Relaxed structures from a DFT study of the reaction O-Hf(C5H5)(NMe2)2* + O → O-Hf(C5H5)(NMe2)(NMeCH2)* + OH (hydrogen abstraction by a radical; following O-H* + HfCp(NMe2)3 → O-Hf(C5H5)(NMe2)2* + HNMe2; the grafted Hf is bonded to two O of the surface) on hydroxylated monoclinic HfO2(-111), with 2.3 terminal OH and 2.3 bridging OH per nm²

They can include metastable forms and reference structures, such as a clean host or a free molecule. Learned potentials proposed many of the starting structures, and made any amorphous part.

A slab (C9H28Hf37N2O78), relaxed in r2SCAN+rVV10 with the first 45 atoms held:
154
Lattice="11.8704 0 0 -4.9449 11.0328 0 0 0 27.5" pbc="T T F"
H 5.751 0.775 6.004
H 0.148 4.439 6
H 6.411 8.122 6.001
O 6.536 0.742 6.556
O 0.933 4.409 6.553
O 7.196 8.091 6.554
H 7.313 2.317 6.789
H 1.708 5.995 6.787
H -3.897 9.674 6.787
O 7.827 3.063 7.194
O 2.221 6.74 7.193
O -3.384 10.418 7.194
O 10.59 0.437 7.717
O 4.985 4.115 7.717
O -0.62 7.793 7.717
O 4.18 0.523 7.891
O -1.425 4.201 7.891
O 4.84 7.878 7.891
O 1.743 1.992 8.309
Hf 9.5 2.307 8.263
O 8.008 5.67 8.308
Hf 3.895 5.984 8.263
O 2.403 9.348 8.307
Hf -1.71 9.662 8.263
Hf 6.26 0.164 8.485
O 8.253 0.694 8.528
Hf 3.756 2.563 8.468
Hf 0.655 3.841 8.484
O 2.648 4.372 8.528
Hf -1.849 6.241 8.467
Hf 6.92 7.519 8.484
O -2.957 8.05 8.527
Hf 4.416 9.918 8.467
Hf 0.508 0.409 8.787
Hf 6.774 4.087 8.787
Hf 1.168 7.764 8.787
O 5.817 2.115 9.188
O 0.213 5.793 9.187
O 6.478 9.47 9.187
O -0.555 2.245 9.378
O 5.71 5.923 9.378
O 0.105 9.6 9.378
O 8.502 3.201 9.728
O 2.897 6.879 9.728
O -2.708 10.556 9.728
O 3.696 2.753 10.43
O -1.908 6.453 10.44
O 4.359 10.117 10.432
O 6.606 0.144 10.789
O 1.007 3.823 10.79
O 7.285 7.504 10.801
O 0.207 0.293 10.938
O 6.475 3.981 10.936
O 0.866 7.663 10.948
Hf 5.495 1.97 11.286
Hf -0.13 5.67 11.321
Hf 6.159 9.328 11.292
Hf -0.269 2.275 11.531
Hf 6.001 5.963 11.536
O 4.226 0.412 11.634
O -1.385 4.084 11.602
O 4.883 7.773 11.609
Hf 0.384 9.638 11.609
O 9.623 1.68 11.665
Hf 8.512 3.491 11.747
O 4.018 5.366 11.665
Hf 2.9 7.182 11.743
O -1.582 9.03 11.692
Hf -2.686 10.838 11.752
Hf 8.359 0.121 11.972
Hf 2.758 3.805 11.96
Hf -2.813 7.45 12.024
O 1.777 1.775 12.351
O 8.041 5.47 12.364
O 2.42 9.164 12.358
O 7.225 1.945 12.502
O 1.632 5.637 12.502
O -3.964 9.306 12.515
O 4.566 3.014 12.825
O 5.208 10.366 12.832
O -1.06 6.639 12.889
O -0.274 2.549 13.559
O 5.988 6.219 13.564
O 0.335 9.876 13.656
O 8.801 3.487 13.895
O 3.207 7.206 13.898
O 2.422 3.679 14.036
O -2.38 10.859 13.987
O -3.149 7.346 14.141
O 3.094 11.029 14.074
Hf 1.47 1.686 14.474
Hf 7.731 5.348 14.487
Hf 2.1 9.044 14.489
O 6.243 8.753 14.692
O 5.598 1.415 14.824
Hf 7.595 1.927 14.799
Hf 4.507 3.25 14.77
O 0.003 5.052 14.823
Hf 1.991 5.603 14.766
Hf -3.656 9.297 14.764
Hf 5.137 10.566 14.791
O 0.225 0.105 14.978
Hf -1.265 3.442 15.03
O 6.52 3.783 15
Hf -1.107 6.839 14.978
Hf 4.992 7.161 15.009
O 0.923 7.436 14.988
Hf -0.63 10.904 15.239
O 9.676 1.563 15.415
O 4.074 5.262 15.382
O 3.26 1.758 15.493
O 9.485 5.251 15.537
O -1.542 8.912 15.597
O 3.926 9.018 15.566
O 0.432 2.683 16.088
O 6.674 6.406 16.099
O 1.189 10.098 16.086
H 0.972 3.429 16.461
H 7.185 7.158 16.472
H 1.715 10.836 16.488
O 1.816 4.935 16.704
O -3.842 8.791 16.702
O 7.383 1.369 16.755
H 2.668 4.863 17.144
H 8.22 1.326 17.225
N -0.951 6.93 17.335
H 0.42 8.567 17.336
H 1.638 0.529 17.393
H 1.167 7.002 17.517
H -0.284 4.953 17.645
N -1.313 10.798 17.578
H 2.868 1.752 17.691
Hf -2.182 8.735 17.696
C 0.289 7.586 17.802
C 2.567 0.731 17.933
H -2.039 5.198 17.854
H 5.269 1.059 18.037
C -1.057 5.633 18.017
C 4.796 0.141 18.408
H 0.61 10.396 18.413
H 0.305 7.688 18.894
H 6.819 7.931 18.924
H 2.354 0.693 19.005
H -0.892 5.737 19.096
H 4.488 0.33 19.442
C 7.77 8.176 19.37
H 8.76 6.203 19.506
C -3.062 7.271 19.64
H -4.219 10.379 19.556
C -3.649 9.472 19.678
C -1.965 8.005 20.158
C -2.327 9.366 20.18
H -1.033 7.593 20.512
H -1.717 10.175 20.547

A slab (C9H28Hf37N2O78), relaxed in r2SCAN+rVV10 with the first 45 atoms held:
154
Lattice="11.8704 0 0 -4.9449 11.0328 0 0 0 27.5" pbc="T T F"
H 5.751 0.775 6.004
H 0.148 4.439 6
H 6.411 8.122 6.001
O 6.536 0.742 6.556
O 0.933 4.409 6.553
O 7.196 8.091 6.554
H 7.313 2.317 6.789
H 1.708 5.995 6.787
H -3.897 9.674 6.787
O 7.827 3.063 7.194
O 2.221 6.74 7.193
O -3.384 10.418 7.194
O 10.59 0.437 7.717
O 4.985 4.115 7.717
O -0.62 7.793 7.717
O 4.18 0.523 7.891
O -1.425 4.201 7.891
O 4.84 7.878 7.891
O 1.743 1.992 8.309
Hf 9.5 2.307 8.263
O 8.008 5.67 8.308
Hf 3.895 5.984 8.263
O 2.403 9.348 8.307
Hf -1.71 9.662 8.263
Hf 6.26 0.164 8.485
O 8.253 0.694 8.528
Hf 3.756 2.563 8.468
Hf 0.655 3.841 8.484
O 2.648 4.372 8.528
Hf -1.849 6.241 8.467
Hf 6.92 7.519 8.484
O -2.957 8.05 8.527
Hf 4.416 9.918 8.467
Hf 0.508 0.409 8.787
Hf 6.774 4.087 8.787
Hf 1.168 7.764 8.787
O 5.817 2.115 9.188
O 0.213 5.793 9.187
O 6.478 9.47 9.187
O -0.555 2.245 9.378
O 5.71 5.923 9.378
O 0.105 9.6 9.378
O 8.502 3.201 9.728
O 2.897 6.879 9.728
O -2.708 10.556 9.728
O 3.697 2.752 10.429
O -1.906 6.456 10.439
O 4.359 10.122 10.433
O 6.608 0.143 10.791
O 1.008 3.822 10.789
O 7.285 7.506 10.801
O 0.206 0.294 10.938
O 6.475 3.981 10.937
O 0.867 7.664 10.948
Hf 5.498 1.969 11.284
Hf -0.131 5.67 11.321
Hf 6.157 9.33 11.293
Hf -0.269 2.276 11.532
Hf 6.003 5.964 11.536
O 4.227 0.41 11.632
O -1.387 4.085 11.593
O 4.882 7.773 11.603
Hf 0.385 9.638 11.609
O 9.624 1.68 11.672
Hf 8.511 3.492 11.748
O 4.019 5.363 11.666
Hf 2.901 7.179 11.741
O -1.58 9.03 11.695
Hf -2.685 10.838 11.751
Hf 8.358 0.123 11.98
Hf 2.757 3.803 11.957
Hf -2.813 7.451 12.023
O 1.779 1.773 12.349
O 8.042 5.473 12.361
O 2.421 9.162 12.358
O 7.225 1.946 12.504
O 1.632 5.636 12.5
O -3.963 9.307 12.516
O 4.564 3.005 12.822
O 5.201 10.36 12.836
O -1.058 6.639 12.889
O -0.259 2.572 13.555
O 5.991 6.225 13.562
O 0.34 9.883 13.662
O 8.802 3.502 13.897
O 3.209 7.203 13.895
O 2.425 3.681 14.034
O -2.372 10.86 13.985
O -3.143 7.348 14.141
O 3.079 11.022 14.089
Hf 1.47 1.688 14.472
Hf 7.734 5.351 14.486
Hf 2.111 9.037 14.483
O 6.249 8.748 14.696
Hf 7.62 1.937 14.811
Hf 4.508 3.253 14.763
O 0.005 5.054 14.825
Hf 1.992 5.603 14.764
Hf -3.653 9.297 14.763
Hf 5.137 10.564 14.796
O 5.605 1.421 14.865
O 0.232 0.103 14.97
Hf -1.263 3.441 15.034
O 6.515 3.789 14.985
Hf -1.104 6.838 14.978
Hf 4.996 7.16 15.012
O 0.925 7.438 14.987
Hf -0.628 10.907 15.232
O 9.698 1.544 15.336
O 4.076 5.261 15.383
O 3.259 1.759 15.493
O 9.488 5.255 15.537
O -1.535 8.916 15.604
O 3.926 9.007 15.566
O 0.434 2.681 16.088
O 6.675 6.403 16.102
O 1.204 10.095 16.099
H 0.972 3.426 16.464
H 7.186 7.156 16.472
H 1.766 10.782 16.507
O 1.818 4.943 16.705
O -3.837 8.781 16.7
O 7.531 1.611 16.802
H 2.671 4.881 17.142
H 6.74 1.883 17.274
N -0.949 6.927 17.338
H 1.615 0.49 17.388
H 0.4 8.583 17.368
H 1.17 7.026 17.496
H -0.27 4.954 17.64
N -1.32 10.804 17.585
H 2.818 1.741 17.679
Hf -2.181 8.727 17.698
H -2.027 5.183 17.846
C 0.286 7.587 17.809
C 2.538 0.716 17.93
C -1.049 5.626 18.014
H 5.131 1.16 18.129
C 4.763 0.165 18.426
H 0.643 10.495 18.359
H 0.314 7.659 18.903
H 6.824 7.89 18.909
H 2.321 0.681 19.001
H -0.886 5.726 19.093
C 7.769 8.146 19.361
H 4.47 0.258 19.478
H 8.783 6.186 19.502
C -3.054 7.253 19.637
H -4.25 10.347 19.55
C -3.668 9.447 19.674
C -1.968 8.001 20.162
C -2.349 9.356 20.183
H -1.034 7.6 20.521
H -1.756 10.172 20.565

A slab (C9H28Hf37N2O78), relaxed in r2SCAN+rVV10 with the first 45 atoms held:
154
Lattice="11.8704 0 0 -4.9449 11.0328 0 0 0 27.5" pbc="T T F"
H 5.751 0.775 6.004
H 0.148 4.439 6
H 6.411 8.122 6.001
O 6.536 0.742 6.556
O 0.933 4.409 6.553
O 7.196 8.091 6.554
H 7.313 2.317 6.789
H 1.708 5.995 6.787
H -3.897 9.674 6.787
O 7.827 3.063 7.194
O 2.221 6.74 7.193
O -3.384 10.418 7.194
O 10.59 0.437 7.717
O 4.985 4.115 7.717
O -0.62 7.793 7.717
O 4.18 0.523 7.891
O -1.425 4.201 7.891
O 4.84 7.878 7.891
O 1.743 1.992 8.309
Hf 9.5 2.307 8.263
O 8.008 5.67 8.308
Hf 3.895 5.984 8.263
O 2.403 9.348 8.307
Hf -1.71 9.662 8.263
Hf 6.26 0.164 8.485
O 8.253 0.694 8.528
Hf 3.756 2.563 8.468
Hf 0.655 3.841 8.484
O 2.648 4.372 8.528
Hf -1.849 6.241 8.467
Hf 6.92 7.519 8.484
O -2.957 8.05 8.527
Hf 4.416 9.918 8.467
Hf 0.508 0.409 8.787
Hf 6.774 4.087 8.787
Hf 1.168 7.764 8.787
O 5.817 2.115 9.188
O 0.213 5.793 9.187
O 6.478 9.47 9.187
O -0.555 2.245 9.378
O 5.71 5.923 9.378
O 0.105 9.6 9.378
O 8.502 3.201 9.728
O 2.897 6.879 9.728
O -2.708 10.556 9.728
O 3.697 2.759 10.431
O -1.905 6.453 10.44
O 4.36 10.12 10.431
O 6.606 0.146 10.79
O 1.01 3.823 10.791
O 7.286 7.504 10.799
O 0.206 0.293 10.937
O 6.474 3.981 10.938
O 0.866 7.663 10.949
Hf 5.493 1.972 11.287
Hf -0.126 5.668 11.319
Hf 6.157 9.328 11.292
Hf -0.268 2.275 11.528
Hf 6.001 5.964 11.536
O 4.225 0.41 11.631
O -1.383 4.084 11.6
O 4.881 7.774 11.601
Hf 0.386 9.639 11.608
O 9.624 1.68 11.665
Hf 8.512 3.49 11.746
O 4.019 5.367 11.673
Hf 2.899 7.183 11.745
O -1.581 9.026 11.692
Hf -2.685 10.834 11.75
Hf 8.358 0.122 11.973
Hf 2.757 3.807 11.968
Hf -2.815 7.449 12.021
O 1.779 1.772 12.346
O 8.046 5.468 12.362
O 2.419 9.168 12.357
O 7.225 1.946 12.503
O 1.632 5.638 12.505
O -3.965 9.304 12.514
O 4.559 3.009 12.83
O 5.207 10.365 12.833
O -1.058 6.634 12.892
O -0.27 2.549 13.556
O 6.01 6.248 13.557
O 0.335 9.874 13.657
O 8.808 3.488 13.894
O 3.203 7.224 13.901
O 2.404 3.672 14.048
O -2.379 10.851 13.98
O -3.143 7.349 14.14
O 3.096 11.031 14.077
Hf 1.478 1.676 14.461
Hf 7.731 5.35 14.485
Hf 2.101 9.047 14.493
O 6.244 8.756 14.694
O 5.606 1.41 14.833
Hf 7.596 1.927 14.803
Hf 4.506 3.25 14.776
Hf 2.012 5.606 14.783
Hf -3.657 9.296 14.763
Hf 5.138 10.566 14.793
O 0.006 5.052 14.852
O 0.227 0.105 14.975
Hf -1.265 3.442 15.019
O 6.525 3.782 14.992
Hf -1.104 6.841 14.965
Hf 4.993 7.16 15.008
O 0.921 7.436 14.989
Hf -0.627 10.904 15.237
O 4.099 5.251 15.294
O 9.684 1.568 15.42
O 3.26 1.746 15.483
O 9.485 5.255 15.538
O -1.544 8.912 15.603
O 3.929 9.022 15.569
O 0.445 2.674 16.091
O 6.675 6.404 16.098
O 1.182 10.087 16.098
H 1.027 3.381 16.442
H 7.181 7.156 16.474
H 1.712 10.826 16.494
O 1.966 5.072 16.745
O -3.846 8.8 16.707
O 7.392 1.365 16.758
H 8.233 1.319 17.221
H 1.182 5.245 17.269
N -0.957 6.935 17.346
H 1.618 0.524 17.373
H 1.181 7.205 17.402
H 0.285 8.659 17.499
H -0.481 4.866 17.593
N -1.325 10.818 17.575
H 2.836 1.764 17.662
Hf -2.185 8.753 17.698
C 0.262 7.61 17.83
C 2.543 0.744 17.913
H -2.146 5.293 17.909
H 5.229 1.121 18.008
C -1.126 5.649 18.022
C 4.778 0.199 18.395
H 0.612 10.473 18.412
H 0.346 7.568 18.92
H 2.327 0.716 18.985
H 6.828 7.929 18.958
H -0.881 5.715 19.088
H 4.47 0.399 19.427
C 7.778 8.196 19.392
H -4.231 10.4 19.531
H 8.78 6.236 19.584
C -3.045 7.307 19.682
C -3.652 9.502 19.672
C -1.951 8.063 20.177
C -2.328 9.419 20.171
H -1.015 7.669 20.541
H -1.724 10.243 20.518

A slab (C9H28Hf37N2O78), relaxed in r2SCAN+rVV10 with the first 45 atoms held:
154
Lattice="11.8704 0 0 -4.9449 11.0328 0 0 0 27.5" pbc="T T F"
H 5.751 0.775 6.004
H 0.148 4.439 6
H 6.411 8.122 6.001
O 6.536 0.742 6.556
O 0.933 4.409 6.553
O 7.196 8.091 6.554
H 7.313 2.317 6.789
H 1.708 5.995 6.787
H -3.897 9.674 6.787
O 7.827 3.063 7.194
O 2.221 6.74 7.193
O -3.384 10.418 7.194
O 10.59 0.437 7.717
O 4.985 4.115 7.717
O -0.62 7.793 7.717
O 4.18 0.523 7.891
O -1.425 4.201 7.891
O 4.84 7.878 7.891
O 1.743 1.992 8.309
Hf 9.5 2.307 8.263
O 8.008 5.67 8.308
Hf 3.895 5.984 8.263
O 2.403 9.348 8.307
Hf -1.71 9.662 8.263
Hf 6.26 0.164 8.485
O 8.253 0.694 8.528
Hf 3.756 2.563 8.468
Hf 0.655 3.841 8.484
O 2.648 4.372 8.528
Hf -1.849 6.241 8.467
Hf 6.92 7.519 8.484
O -2.957 8.05 8.527
Hf 4.416 9.918 8.467
Hf 0.508 0.409 8.787
Hf 6.774 4.087 8.787
Hf 1.168 7.764 8.787
O 5.817 2.116 9.188
O 0.213 5.793 9.187
O 6.478 9.47 9.187
O -0.556 2.245 9.378
O 5.71 5.923 9.378
O 0.104 9.6 9.378
O 8.502 3.201 9.728
O 2.897 6.879 9.728
O -2.708 10.556 9.728
O 3.696 2.752 10.431
O -1.908 6.452 10.44
O 4.359 10.117 10.431
O 6.606 0.144 10.789
O 1.007 3.822 10.79
O 7.285 7.504 10.801
O 0.207 0.293 10.938
O 6.475 3.981 10.937
O 0.866 7.663 10.949
Hf 5.495 1.97 11.286
Hf -0.13 5.67 11.321
Hf 6.159 9.328 11.292
Hf -0.269 2.275 11.531
Hf 6.001 5.963 11.536
O 4.225 0.411 11.634
O -1.385 4.084 11.602
O 4.883 7.773 11.608
Hf 0.384 9.638 11.609
O 9.623 1.679 11.665
Hf 8.512 3.49 11.747
O 4.018 5.365 11.664
Hf 2.9 7.182 11.743
O -1.582 9.029 11.691
Hf -2.686 10.838 11.752
Hf 8.359 0.121 11.972
Hf 2.758 3.805 11.96
Hf -2.813 7.45 12.024
O 1.777 1.774 12.351
O 8.041 5.47 12.364
O 2.42 9.164 12.359
O 7.225 1.945 12.502
O 1.632 5.636 12.502
O -3.964 9.306 12.515
O 4.566 3.014 12.825
O 5.208 10.366 12.832
O -1.06 6.639 12.889
O -0.274 2.548 13.559
O 5.988 6.219 13.564
O 0.335 9.877 13.656
O 8.801 3.487 13.895
O 3.207 7.206 13.898
O 2.422 3.679 14.036
O -2.38 10.859 13.987
O -3.148 7.345 14.141
O 3.094 11.029 14.074
Hf 1.47 1.685 14.474
Hf 7.731 5.348 14.487
Hf 2.1 9.044 14.489
O 6.243 8.753 14.692
O 5.598 1.415 14.824
Hf 7.594 1.927 14.799
Hf 4.507 3.25 14.77
O 0.003 5.052 14.824
Hf 1.991 5.603 14.765
Hf -3.656 9.296 14.764
Hf 5.137 10.566 14.792
O 0.225 0.104 14.978
Hf -1.265 3.442 15.03
O 6.52 3.783 15
Hf -1.107 6.839 14.977
Hf 4.992 7.16 15.009
O 0.924 7.436 14.988
Hf -0.63 10.904 15.238
O 9.676 1.563 15.415
O 4.074 5.262 15.382
O 3.26 1.758 15.493
O 9.485 5.251 15.536
O -1.542 8.911 15.596
O 3.926 9.017 15.566
O 0.432 2.683 16.088
O 6.675 6.406 16.099
O 1.188 10.097 16.086
H 0.972 3.429 16.461
H 7.185 7.158 16.47
H 1.715 10.834 16.489
O 1.816 4.934 16.704
O -3.842 8.79 16.702
O 7.383 1.37 16.756
H 2.667 4.861 17.143
H 8.221 1.327 17.224
N -0.95 6.929 17.335
H 0.419 8.567 17.341
H 1.636 0.526 17.389
H 1.168 7.001 17.512
H -0.284 4.951 17.641
N -1.314 10.798 17.578
H 2.864 1.75 17.689
Hf -2.181 8.733 17.696
C 0.29 7.583 17.802
C 2.564 0.729 17.931
H -2.039 5.196 17.852
H 5.265 1.061 18.037
C -1.056 5.631 18.015
C 4.794 0.143 18.407
H 0.61 10.399 18.411
H 0.309 7.679 18.895
H 6.825 7.912 18.924
H 2.349 0.69 19.002
H -0.889 5.733 19.094
H 4.486 0.33 19.442
C 7.774 8.166 19.37
H 8.776 6.2 19.515
H -4.229 10.369 19.546
C -3.053 7.268 19.644
C -3.654 9.466 19.673
C -1.961 8.012 20.16
C -2.332 9.37 20.176
H -1.027 7.608 20.516
H -1.728 10.185 20.543

A slab (C9H27Hf37N2O78, net moment 1 μB), relaxed in r2SCAN+rVV10 with the first 45 atoms held:
153
Lattice="11.8704 0 0 -4.9449 11.0328 0 0 0 27.5" pbc="T T F"
H 5.751 0.775 6.004
H 0.148 4.439 6
H 6.411 8.122 6.001
O 6.536 0.742 6.556
O 0.933 4.409 6.553
O 7.196 8.091 6.554
H 7.313 2.317 6.789
H 1.708 5.995 6.787
H -3.897 9.674 6.787
O 7.827 3.063 7.194
O 2.221 6.74 7.193
O -3.384 10.418 7.194
O 10.59 0.437 7.717
O 4.985 4.115 7.717
O -0.62 7.793 7.717
O 4.18 0.523 7.891
O -1.425 4.201 7.891
O 4.84 7.878 7.891
O 1.743 1.992 8.309
Hf 9.5 2.307 8.263
O 8.008 5.67 8.308
Hf 3.895 5.984 8.263
O 2.403 9.348 8.307
Hf -1.71 9.662 8.263
Hf 6.26 0.164 8.485
O 8.253 0.694 8.528
Hf 3.756 2.563 8.468
Hf 0.655 3.841 8.484
O 2.648 4.372 8.528
Hf -1.849 6.241 8.467
Hf 6.92 7.519 8.484
O -2.957 8.05 8.527
Hf 4.416 9.918 8.467
Hf 0.508 0.409 8.787
Hf 6.774 4.087 8.787
Hf 1.168 7.764 8.787
O 5.817 2.116 9.188
O 0.213 5.793 9.187
O 6.478 9.47 9.187
O -0.556 2.245 9.378
O 5.71 5.923 9.378
O 0.104 9.6 9.378
O 8.502 3.201 9.728
O 2.897 6.879 9.728
O -2.708 10.556 9.728
O 3.696 2.755 10.431
O -1.908 6.452 10.439
O 4.36 10.118 10.431
O 6.606 0.145 10.789
O 1.008 3.821 10.79
O 7.284 7.502 10.799
O 0.208 0.294 10.938
O 6.475 3.981 10.937
O 0.865 7.663 10.949
Hf 5.493 1.971 11.287
Hf -0.127 5.667 11.316
Hf 6.158 9.328 11.292
Hf -0.268 2.274 11.531
Hf 6 5.962 11.537
O 4.225 0.411 11.632
O -1.384 4.084 11.603
O 4.884 7.772 11.608
Hf 0.384 9.639 11.608
O 9.623 1.68 11.664
Hf 8.512 3.491 11.747
O 4.019 5.364 11.665
Hf 2.9 7.18 11.743
O -1.582 9.029 11.692
Hf -2.686 10.836 11.752
Hf 8.359 0.123 11.971
Hf 2.757 3.806 11.965
Hf -2.819 7.454 12.018
O 1.78 1.773 12.355
O 8.041 5.47 12.365
O 2.422 9.164 12.355
O 7.224 1.946 12.502
O 1.632 5.636 12.499
O -3.964 9.306 12.512
O 4.566 3.014 12.829
O 5.208 10.366 12.832
O -1.062 6.639 12.882
O -0.272 2.545 13.558
O 5.988 6.218 13.566
O 0.338 9.881 13.653
O 8.8 3.486 13.895
O 3.212 7.205 13.898
O 2.422 3.684 14.043
O -2.377 10.853 13.993
O -3.149 7.348 14.137
O 3.095 11.03 14.073
Hf 1.472 1.684 14.475
Hf 7.731 5.347 14.487
Hf 2.105 9.045 14.481
O 6.246 8.753 14.696
O 5.599 1.413 14.833
Hf 7.594 1.925 14.801
Hf 4.507 3.251 14.775
O 0.003 5.05 14.814
Hf 1.991 5.608 14.779
Hf -3.652 9.294 14.778
Hf 5.14 10.566 14.791
Hf -1.107 6.838 14.945
O 0.227 0.105 14.979
Hf -1.265 3.441 15.025
O 6.521 3.782 15.004
Hf 4.994 7.161 15.012
O 0.921 7.439 14.961
Hf -0.628 10.899 15.241
O 9.678 1.564 15.415
O 4.075 5.263 15.391
O 3.261 1.756 15.493
O 9.488 5.253 15.533
O -1.524 8.893 15.601
O 3.928 9.019 15.563
O 0.434 2.688 16.089
O 6.681 6.409 16.101
O 1.19 10.086 16.086
H 0.975 3.433 16.459
H 7.192 7.16 16.473
H 1.719 10.818 16.494
O 1.799 4.968 16.719
O -3.826 8.811 16.711
O 7.39 1.364 16.757
H 8.231 1.32 17.221
H 2.643 4.916 17.176
H 0.547 8.42 17.16
N -0.892 6.857 17.307
H 1.63 0.552 17.396
H -0.24 4.898 17.626
N -1.328 10.81 17.578
H 2.867 1.768 17.698
Hf -2.152 8.742 17.719
C 0.115 7.659 17.798
C 2.56 0.748 17.936
H -1.995 5.153 17.869
H 5.289 1.038 18.009
C -1.005 5.576 18.013
C 4.793 0.139 18.396
H 0.583 10.37 18.411
H 0.665 7.344 18.678
H 2.347 0.706 19.008
H 6.904 7.851 18.959
H -0.814 5.697 19.083
H 4.494 0.354 19.428
C 7.85 8.133 19.393
H 8.906 6.196 19.535
H -4.213 10.332 19.575
C -2.946 7.265 19.657
C -3.613 9.444 19.7
C -1.869 8.04 20.164
C -2.286 9.386 20.19
H -0.913 7.669 20.496
H -1.7 10.219 20.541

A slab (C9H27Hf37N2O78, net moment 1 μB), relaxed in r2SCAN+rVV10 with the first 45 atoms held:
153
Lattice="11.8704 0 0 -4.9449 11.0328 0 0 0 27.5" pbc="T T F"
H 5.751 0.775 6.004
H 0.148 4.439 6
H 6.411 8.122 6.001
O 6.536 0.742 6.556
O 0.933 4.409 6.553
O 7.196 8.091 6.554
H 7.313 2.317 6.789
H 1.708 5.995 6.787
H -3.897 9.674 6.787
O 7.827 3.063 7.194
O 2.221 6.74 7.193
O -3.384 10.418 7.194
O 10.59 0.437 7.717
O 4.985 4.115 7.717
O -0.62 7.793 7.717
O 4.18 0.523 7.891
O -1.425 4.201 7.891
O 4.84 7.878 7.891
O 1.743 1.992 8.309
Hf 9.5 2.307 8.263
O 8.008 5.67 8.308
Hf 3.895 5.984 8.263
O 2.403 9.348 8.307
Hf -1.71 9.662 8.263
Hf 6.26 0.164 8.485
O 8.253 0.694 8.528
Hf 3.756 2.563 8.468
Hf 0.655 3.841 8.484
O 2.648 4.372 8.528
Hf -1.849 6.241 8.467
Hf 6.92 7.519 8.484
O -2.957 8.05 8.527
Hf 4.416 9.918 8.467
Hf 0.508 0.409 8.787
Hf 6.774 4.087 8.787
Hf 1.168 7.764 8.787
O 5.817 2.116 9.188
O 0.213 5.793 9.187
O 6.478 9.47 9.187
O -0.556 2.245 9.378
O 5.71 5.923 9.378
O 0.104 9.6 9.378
O 8.502 3.201 9.728
O 2.897 6.879 9.728
O -2.708 10.556 9.728
O 3.694 2.751 10.43
O -1.909 6.45 10.439
O 4.36 10.116 10.432
O 6.606 0.143 10.788
O 1.006 3.822 10.79
O 7.284 7.505 10.801
O 0.208 0.293 10.939
O 6.474 3.981 10.935
O 0.865 7.663 10.946
Hf 5.493 1.971 11.286
Hf -0.131 5.67 11.322
Hf 6.159 9.328 11.293
Hf -0.268 2.274 11.535
Hf 6 5.962 11.536
O 4.226 0.411 11.638
O -1.384 4.083 11.608
O 4.884 7.773 11.61
Hf 0.385 9.636 11.6
O 9.624 1.678 11.665
Hf 8.512 3.49 11.747
O 4.016 5.367 11.662
Hf 2.9 7.182 11.743
O -1.583 9.031 11.69
Hf -2.688 10.839 11.754
Hf 8.359 0.12 11.972
Hf 2.756 3.806 11.959
Hf -2.814 7.451 12.021
O 1.777 1.776 12.355
O 8.038 5.469 12.363
O 2.421 9.163 12.359
O 7.227 1.944 12.498
O 1.63 5.639 12.5
O -3.965 9.304 12.521
O 4.565 3.02 12.821
O 5.209 10.365 12.834
O -1.06 6.644 12.888
O -0.273 2.541 13.564
O 5.981 6.214 13.564
O 0.338 9.869 13.647
O 8.8 3.484 13.894
O 3.203 7.206 13.901
O 2.416 3.684 14.033
O -2.388 10.863 13.986
O -3.152 7.341 14.134
O 3.093 11.026 14.075
Hf 1.475 1.688 14.485
Hf 7.727 5.346 14.488
Hf 2.102 9.042 14.494
O 6.24 8.748 14.699
O 5.603 1.415 14.798
Hf 7.595 1.926 14.797
Hf 4.508 3.261 14.767
O -0.004 5.054 14.818
Hf 1.984 5.604 14.766
Hf -3.659 9.279 14.773
Hf 5.137 10.564 14.793
O 0.225 0.094 14.992
Hf -1.267 3.442 15.029
O 6.522 3.779 15.007
Hf -1.115 6.843 14.976
Hf 4.991 7.155 15.015
O 0.916 7.439 14.987
Hf -0.619 10.906 15.196
O 9.673 1.561 15.418
O 4.066 5.263 15.388
O 3.273 1.782 15.492
O 9.482 5.253 15.531
O -1.555 8.922 15.587
O 3.925 9.017 15.57
O 0.428 2.686 16.092
O 6.671 6.396 16.094
O 1.179 10.095 16.091
H 0.967 3.433 16.465
H 7.188 7.149 16.471
H 1.705 10.838 16.487
O 1.798 4.942 16.705
O -3.833 8.683 16.703
O 7.37 1.366 16.753
H 1.577 0.184 16.955
H 2.649 4.863 17.145
H 8.208 1.323 17.223
N -0.964 6.939 17.342
H 1.165 7.053 17.434
H 0.374 8.604 17.442
N -1.307 10.832 17.473
C 2.396 0.413 17.625
H -0.401 4.917 17.587
Hf -2.165 8.758 17.704
C 0.285 7.573 17.815
H 5.031 1.342 17.915
H -2.128 5.26 17.864
C -1.117 5.636 18
C 4.651 0.41 18.347
H 2.281 1.261 18.288
H 0.553 10.771 18.475
H 0.349 7.574 18.909
H -0.906 5.698 19.072
H 6.846 8.606 19.112
H 4.226 0.638 19.33
H 8.37 6.427 19.403
C 7.854 8.586 19.495
C -3.204 7.442 19.619
C -3.252 9.712 19.855
H -3.603 10.729 19.874
C -1.939 7.862 20.098
C -1.956 9.264 20.224
H -1.11 7.223 20.35
H -1.145 9.874 20.589
